Relaxed surfaces of Ba3In2O5I2 (I4/mmm)

Miller indices refer to the conventional cell with roughly a = 4.3 Å, c = 27.7 Å. A slab's termination, or an adsorbate's site, needn't be the most stable one. Unless it was free, the lattice is the bulk crystal's, which may come from another functional.

A (001) slab (3 Ba, 2 I, 2 In and 5 O atoms), relaxed in r2SCAN+rVV10:
12
Lattice="4.2863 0 0 0 4.2863 0 0 0 27.0622" pbc="T T F"
I 0 0 7.866
Ba 2.143 2.143 9.579
O 2.143 0 11.235
O 0 2.143 11.235
In 0 0 11.475
O 0 0 13.531
Ba 2.143 2.143 13.531
In 0 0 15.587
O 2.143 0 15.827
O 0 2.143 15.827
Ba 2.143 2.143 17.483
I 0 0 19.196

A (001) slab (6 Ba, 4 I, 4 In and 10 O atoms), relaxed in r2SCAN+rVV10 with the first 14 atoms held:
24
Lattice="4.2863 0 0 0 4.2863 0 0 0 41.2069" pbc="T T F"
O 0 0 13.531
Ba 2.143 2.143 13.531
In 0 0 15.587
O 2.143 0 15.827
O 0 2.143 15.827
Ba 2.143 2.143 17.48
I 0 0 19.162
I 2.143 2.143 22.045
Ba 0 0 23.727
O 2.143 0 25.38
O 0 2.143 25.38
In 2.143 2.143 25.62
Ba 0 0 27.676
O 2.143 2.143 27.676
I 0 0 7.866
Ba 2.143 2.143 9.579
O 2.143 0 11.235
O 0 2.143 11.235
In 0 0 11.475
In 2.143 2.143 29.732
O 2.143 0 29.972
O 0 2.143 29.972
Ba 0 0 31.628
I 2.143 2.143 33.34
